Relaxed structures: Fm-3m KCl(100) on Imma Zn2SnO4(001) [spinel (100)]

2 cells of KCl(100) on 1 of Zn2SnO4(001), with [010] along [100]; the film is strained by −0.1% and −4.1% in the plane and +0.7% along its normal. The learned potential PET-MAD placed the film on the substrate, for up to three pairs of terminations. DFT then relaxed up to 6 Å on each side of the interface, with the rest of the substrate held and the rest of the film rigid, and the same atoms of each slab alone.

The interface (12 Cl, 12 K, 48 O, 12 Sn and 24 Zn atoms), relaxed in r2SCAN+rVV10:
108
Lattice="5.9844 0 0 0 6.236 0 0 0 56" pbc="T T F"
O 1.316 1.557 6.918
O 4.663 1.557 6.917
O 1.336 4.676 6.855
O 4.644 4.676 6.852
Sn 5.982 3.121 7.065
Sn 5.983 6.23 7.064
Zn 2.992 4.674 8.033
O 5.979 0.104 9.071
Zn 1.52 1.557 9.064
Zn 4.455 1.558 9.059
O 5.981 3.012 9.071
O 2.989 0.082 9.185
O 2.988 3.032 9.187
Zn -0.001 4.676 10.097
O 1.601 1.558 11.231
O 4.383 1.558 11.233
Sn 2.993 3.117 11.237
Sn 2.992 6.235 11.237
O 1.602 4.675 11.277
O 4.38 4.677 11.277
Zn 0 1.559 12.46
O 2.992 3.224 13.277
O 2.992 6.13 13.277
Zn 1.496 4.677 13.403
Zn 4.488 4.677 13.403
O 0 3.224 13.53
O 0 6.13 13.53
Zn 2.992 1.559 14.347
Sn 0 0 15.568
O 1.399 1.559 15.574
O 4.585 1.559 15.574
Sn 0 3.118 15.568
O 1.399 4.677 15.563
O 4.585 4.677 15.563
Zn 2.992 4.677 16.79
O 0 0.106 17.606
O 0 3.013 17.606
Zn 1.496 1.559 17.733
Zn 4.488 1.559 17.733
O 2.992 0.106 17.86
O 2.992 3.013 17.86
Zn 0 4.677 18.676
Sn 2.992 0 19.898
O 1.593 1.559 19.892
O 4.391 1.559 19.892
Sn 2.992 3.118 19.898
O 1.593 4.677 19.904
O 4.391 4.677 19.904
Zn 0 1.559 21.12
O 2.992 3.224 21.936
O 2.992 6.13 21.936
Zn 1.496 4.677 22.063
Zn 4.488 4.677 22.063
O 0 3.224 22.19
O 0 6.13 22.19
Zn 2.992 1.559 23.006
Sn 0 0 24.228
O 1.399 1.559 24.234
O 4.585 1.559 24.234
Sn 0 3.118 24.228
O 1.399 4.677 24.222
O 4.585 4.677 24.222
Zn 2.992 4.677 25.45
O 5.977 0.119 26.257
O 5.977 3.004 26.256
Zn 4.461 1.542 26.371
Zn 1.496 1.577 26.412
O 2.967 0.099 26.526
O 3.006 3.017 26.528
Zn 5.943 4.679 27.276
O 4.384 1.534 28.53
O 1.573 4.645 28.508
O 4.389 4.715 28.534
O 1.621 1.579 28.553
Sn 3.062 3.141 28.568
Sn 2.967 6.226 28.572
Zn 5.898 1.331 29.745
Zn 0.946 4.471 30.39
O 2.795 0.005 30.617
O 3.114 3.328 30.609
O 5.834 5.95 30.88
O 0.428 2.724 31.02
Zn 4.228 4.895 31.067
Zn 2.11 1.727 31.264
K 5.029 1.487 32.961
K 1.5 4.586 33.446
Cl 4.469 4.579 33.492
Cl 2.052 1.449 33.611
Cl 4.792 1.483 36.524
K 1.792 1.479 36.649
Cl 1.674 4.596 36.57
K 4.667 4.601 36.59
Cl 1.733 1.476 39.717
K 4.726 1.476 39.717
K 1.733 4.594 39.717
Cl 4.726 4.594 39.717
K 1.733 1.476 42.858
Cl 4.726 1.476 42.858
Cl 1.733 4.594 42.858
K 4.726 4.594 42.858
Cl 1.741 1.48 45.997
K 4.734 1.483 45.996
K 1.741 4.601 45.996
Cl 4.733 4.598 45.997
K 1.736 1.481 49.106
Cl 4.729 1.48 49.132
Cl 1.736 4.598 49.132
K 4.728 4.599 49.106

The strained slab of Fm-3m KCl(100) alone (12 Cl and 12 K atoms), relaxed in r2SCAN+rVV10:
24
Lattice="5.9844 0 0 0 6.236 0 0 0 28.8" pbc="T T F"
Cl 1.739 1.478 6.568
K 4.729 1.474 6.579
K 1.746 4.592 6.599
Cl 4.736 4.598 6.558
K 1.73 1.47 9.694
Cl 4.719 1.472 9.691
Cl 1.738 4.583 9.701
K 4.731 4.59 9.687
Cl 1.728 1.471 12.827
K 4.72 1.471 12.827
K 1.728 4.589 12.827
Cl 4.72 4.589 12.827
K 1.728 1.471 15.968
Cl 4.72 1.471 15.968
Cl 1.728 4.589 15.968
K 4.72 4.589 15.968
Cl 1.736 1.475 19.107
K 4.728 1.478 19.106
K 1.736 4.596 19.106
Cl 4.728 4.593 19.107
K 1.731 1.476 22.216
Cl 4.723 1.475 22.242
Cl 1.731 4.593 22.242
K 4.723 4.594 22.216

The interface (12 Cl, 12 K, 48 O, 12 Sn and 24 Zn atoms), relaxed in r2SCAN+rVV10:
108
Lattice="5.9844 0 0 0 6.236 0 0 0 56" pbc="T T F"
Zn 2.978 4.676 6.565
O 5.98 0.123 6.814
O 5.983 2.992 6.815
O 2.989 0.202 7.004
Zn 1.309 1.557 6.957
Zn 4.669 1.558 6.95
O 2.989 2.913 7.002
Zn 5.981 4.676 7.68
O 1.63 4.675 9.04
O 4.353 4.677 9.043
Sn 2.992 0.018 9.114
O 1.607 1.558 9.116
O 4.376 1.558 9.117
Sn 2.992 3.098 9.113
Zn 0.001 1.558 10.314
O 2.992 3.232 11.146
O 2.992 6.123 11.146
Zn 1.496 4.677 11.241
Zn 4.488 4.677 11.241
O 0 3.224 11.367
O 0 6.13 11.367
Zn 2.992 1.559 12.184
Sn 0 0 13.406
O 1.399 1.559 13.411
O 4.585 1.559 13.411
Sn 0 3.118 13.406
O 1.399 4.677 13.4
O 4.585 4.677 13.4
Zn 2.992 4.677 14.627
O 0 0.106 15.444
O 0 3.013 15.444
Zn 1.496 1.559 15.57
Zn 4.488 1.559 15.57
O 2.992 0.106 15.697
O 2.992 3.013 15.697
Zn 0 4.677 16.514
Sn 2.992 0 17.735
O 1.593 1.559 17.73
O 4.391 1.559 17.73
Sn 2.992 3.118 17.735
O 1.593 4.677 17.741
O 4.391 4.677 17.741
Zn 0 1.559 18.957
O 2.992 3.224 19.773
O 2.992 6.13 19.773
Zn 1.496 4.677 19.9
Zn 4.488 4.677 19.9
O 0 3.224 20.027
O 0 6.13 20.027
Zn 2.992 1.559 20.843
Sn 0 0 22.065
O 1.399 1.559 22.071
O 4.585 1.559 22.071
Sn 0 3.118 22.065
O 1.399 4.677 22.059
O 4.585 4.677 22.059
Zn 2.992 4.677 23.287
O 0 0.106 24.103
O 0 3.013 24.103
Zn 1.496 1.559 24.23
Zn 4.488 1.559 24.23
O 2.992 0.106 24.357
O 2.992 3.013 24.357
Zn 0 4.677 25.173
O 1.606 1.564 26.366
O 4.38 1.564 26.366
Sn 2.992 3.119 26.387
O 1.6 4.672 26.403
O 4.386 4.672 26.403
Sn 2.993 6.233 26.393
Zn 0.001 1.616 27.538
O 2.993 3.194 28.438
O 2.993 6.13 28.436
O 0.001 6.151 28.522
Zn 1.517 4.653 28.565
Zn 4.47 4.651 28.564
O 0.002 3.229 28.661
Zn 2.993 1.534 29.542
Sn 5.983 0.064 30.497
Sn 0.003 3.163 30.708
O 1.329 4.745 30.717
O 4.658 4.743 30.715
O 1.356 1.592 30.756
O 4.63 1.595 30.754
K 3.001 3.555 32.645
Cl 0.008 3.242 33.331
Cl 3.024 0.266 33.802
K 0.033 0.183 33.987
K 3.018 0.234 36.873
K 0.021 3.321 36.892
Cl 3.013 3.353 36.858
Cl 0.026 0.204 36.958
K 0.024 0.219 40.025
Cl 3.016 0.219 40.025
Cl 0.024 3.337 40.025
K 3.016 3.337 40.025
Cl 0.024 0.219 43.167
K 3.016 0.219 43.167
K 0.024 3.337 43.167
Cl 3.016 3.337 43.167
K 0.032 0.226 46.304
Cl 3.024 0.223 46.305
Cl 0.031 3.341 46.305
K 3.024 3.344 46.304
Cl 0.027 0.224 49.44
K 3.019 0.224 49.414
K 0.026 3.342 49.414
Cl 3.019 3.341 49.44
